Relaxed structures: P63/mmc InGaO3(10-12) on R-3m AgInO2(01-12)

1 cell of InGaO3(10-12) on 2 of AgInO2(01-12), with [1-210] along [2-1-10]; the film is strained by −1.3% and −1.4% in the plane and +1.3% along its normal. The learned potential PET-MAD placed the film on the substrate, for up to three pairs of terminations. DFT then relaxed up to 6 Å on each side of the interface, with the rest of the substrate held and the rest of the film rigid, and the same atoms of each slab alone.

The interface (18 Ag, 14 Ga, 32 In and 78 O atoms), relaxed in r2SCAN+rVV10:
142
Lattice="3.2755 0 0 0 13.1633 0 0 0 56" pbc="T T F"
O 3.275 2.051 6.972
O 3.275 8.633 6.972
In 1.637 3.17 7.611
In 1.637 9.751 7.611
Ag 0.001 0.081 7.664
Ag 0.001 6.663 7.664
O 0 4.594 8.074
O 0 11.176 8.074
O 1.638 2.88 9.743
O 1.638 9.462 9.743
In 0 4.196 10.245
In 0 10.778 10.245
Ag 1.64 0.893 10.33
Ag 1.64 7.475 10.33
O 1.638 5.473 10.861
O 1.638 12.055 10.861
O 0 3.678 12.374
O 0 10.26 12.374
Ag 0 1.691 12.97
In 1.638 4.982 12.97
Ag 0 8.273 12.97
In 1.638 11.564 12.97
O 0 6.286 13.566
O 0 12.868 13.566
O 1.638 4.493 15.091
O 1.638 11.075 15.091
Ag 1.638 2.506 15.687
In 0 5.797 15.687
Ag 1.638 9.088 15.687
In 0 12.379 15.687
O 1.638 0.519 16.283
O 1.638 7.101 16.283
O 0 5.309 17.808
O 0 11.89 17.808
In 1.638 0.031 18.404
Ag 0 3.321 18.404
In 1.638 6.612 18.404
Ag 0 9.903 18.404
O 0 1.334 19
O 0 7.916 19
O 1.638 6.123 20.525
O 1.638 12.705 20.525
In 0 0.846 21.121
Ag 1.638 4.136 21.121
In 0 7.427 21.121
Ag 1.638 10.718 21.121
O 1.638 2.15 21.717
O 1.638 8.731 21.717
O 0 0.357 23.242
O 0 6.939 23.242
In 1.638 1.661 23.838
Ag 0 4.952 23.838
In 1.638 8.242 23.838
Ag 0 11.533 23.838
O 0 2.964 24.434
O 0 9.546 24.434
O 1.756 1.133 25.946
O 1.518 7.757 25.936
Ag 1.694 5.746 26.49
In 3.119 9.076 26.539
In 0.153 2.447 26.553
Ag 1.597 12.334 26.636
O 1.825 3.761 27.13
O 1.441 10.348 27.254
O 0.281 1.922 28.65
O 2.962 8.428 28.57
Ag 0.077 6.399 28.965
Ag 0.046 12.951 29.122
In 1.975 3.222 29.251
In 1.306 9.614 29.343
O 0.416 4.544 29.852
O 2.926 10.812 30.086
O 1.037 8.135 31.016
O 1.225 0.01 31.341
O 2.182 2.954 31.401
Ga 2.664 7.604 31.728
In 0.598 4.277 32.025
In 2.715 11.716 31.962
O 2.435 5.868 32.324
Ga 1.993 1.397 32.458
O 0.998 10.832 33.193
O 0.517 2.206 33.329
O 2.599 8.612 33.313
O 2.531 13.136 33.594
Ga 0.954 9.071 34.117
O 0.853 4.601 34.196
In 2.502 5.928 34.614
In 0.899 12.414 34.735
O 0.898 7.299 35.03
Ga 0.789 2.834 35.087
O 0.881 1.096 35.939
O 0.892 9.882 35.853
O 2.447 3.283 35.971
O 2.537 11.971 36.044
O 2.52 5.824 36.831
Ga 2.523 10.246 36.809
In 2.523 0.58 37.254
In 0.883 7.16 37.254
Ga 2.523 4.078 37.699
O 2.521 8.5 37.676
O 2.523 2.321 38.541
O 2.523 11.056 38.548
O 0.886 0.065 38.596
O 0.885 4.496 38.587
Ga 0.885 11.471 39.438
O 0.883 7.049 39.459
In 0.886 1.805 39.882
In 2.521 8.386 39.882
Ga 0.886 5.304 40.327
O 0.883 9.726 40.304
O 2.523 1.291 41.225
O 0.885 3.547 41.169
O 2.523 5.722 41.216
O 0.885 12.281 41.176
O 2.52 8.275 42.088
Ga 2.523 12.697 42.066
In 2.523 3.031 42.51
In 0.883 9.612 42.51
O 2.521 10.951 42.932
Ga 2.523 6.529 42.955
O 2.522 0.371 43.749
O 2.522 4.772 43.82
O 0.884 6.934 43.848
O 0.885 2.54 43.872
Ga 0.884 0.751 44.572
O 0.883 9.492 44.704
In 2.521 10.791 45.146
In 0.884 4.349 45.161
O 0.884 12.169 45.463
Ga 0.884 7.741 45.624
O 0.882 1.412 46.352
O 2.522 8.27 46.441
O 2.52 3.67 46.539
O 0.884 6.02 46.456
Ga 2.52 1.959 47.136
O 2.521 11.019 47.451
In 0.883 12.441 47.621
In 2.518 5.459 47.98
Ga 2.522 9.2 48.12
O 2.521 0.51 48.283
O 0.885 8.931 48.808
O 0.878 4.983 49.027

The strained slab of P63/mmc InGaO3(10-12) alone (14 Ga, 14 In and 42 O atoms), relaxed in r2SCAN+rVV10:
70
Lattice="3.2755 0 0 0 13.1633 0 0 0 32" pbc="T T F"
O 0.878 11.829 6.863
O 0.881 7.832 7.066
O 2.518 3.097 7.61
Ga 2.519 7.566 7.751
In 2.516 11.347 7.897
In 0.881 4.335 8.246
O 2.518 5.757 8.425
Ga 2.518 1.649 8.748
O 2.519 8.504 9.426
O 0.881 10.751 9.438
O 2.518 13.105 9.352
O 0.881 2.18 9.538
Ga 0.881 9.033 10.246
O 0.881 4.6 10.409
In 2.518 5.981 10.728
In 0.881 12.425 10.718
O 0.88 7.285 11.169
Ga 0.881 2.859 11.304
O 0.882 1.071 12.014
O 0.881 9.833 12.034
O 2.519 3.239 12.13
O 2.519 11.993 12.065
O 2.516 5.817 12.947
Ga 2.519 10.239 12.925
In 2.519 0.573 13.369
In 0.879 7.154 13.369
Ga 2.519 4.072 13.814
O 2.517 8.494 13.791
O 0.882 0.059 14.712
O 2.519 2.314 14.656
O 0.882 4.49 14.703
O 2.519 11.049 14.663
O 0.879 7.043 15.575
Ga 0.881 11.465 15.553
In 0.882 1.799 15.997
In 2.517 8.38 15.997
Ga 0.882 5.297 16.442
O 0.879 9.719 16.419
O 2.519 1.284 17.34
O 0.881 3.54 17.284
O 2.519 5.715 17.331
O 0.881 12.275 17.291
O 2.516 8.268 18.203
Ga 2.519 12.69 18.181
In 2.519 3.024 18.625
In 0.879 9.605 18.625
O 2.517 10.945 19.047
Ga 2.519 6.523 19.07
O 2.518 0.364 19.864
O 2.518 4.766 19.936
O 0.881 2.534 19.987
O 0.88 6.928 19.963
Ga 0.88 0.745 20.688
O 0.879 9.485 20.82
In 0.88 4.342 21.276
In 2.517 10.785 21.262
O 0.88 12.162 21.578
Ga 0.88 7.735 21.739
O 0.878 1.405 22.468
O 0.88 6.014 22.571
O 2.518 8.263 22.556
O 2.516 3.663 22.654
Ga 2.516 1.952 23.252
O 2.517 11.013 23.566
In 0.879 12.434 23.737
In 2.514 5.453 24.096
Ga 2.518 9.193 24.235
O 2.517 0.504 24.398
O 0.881 8.925 24.923
O 0.874 4.976 25.142
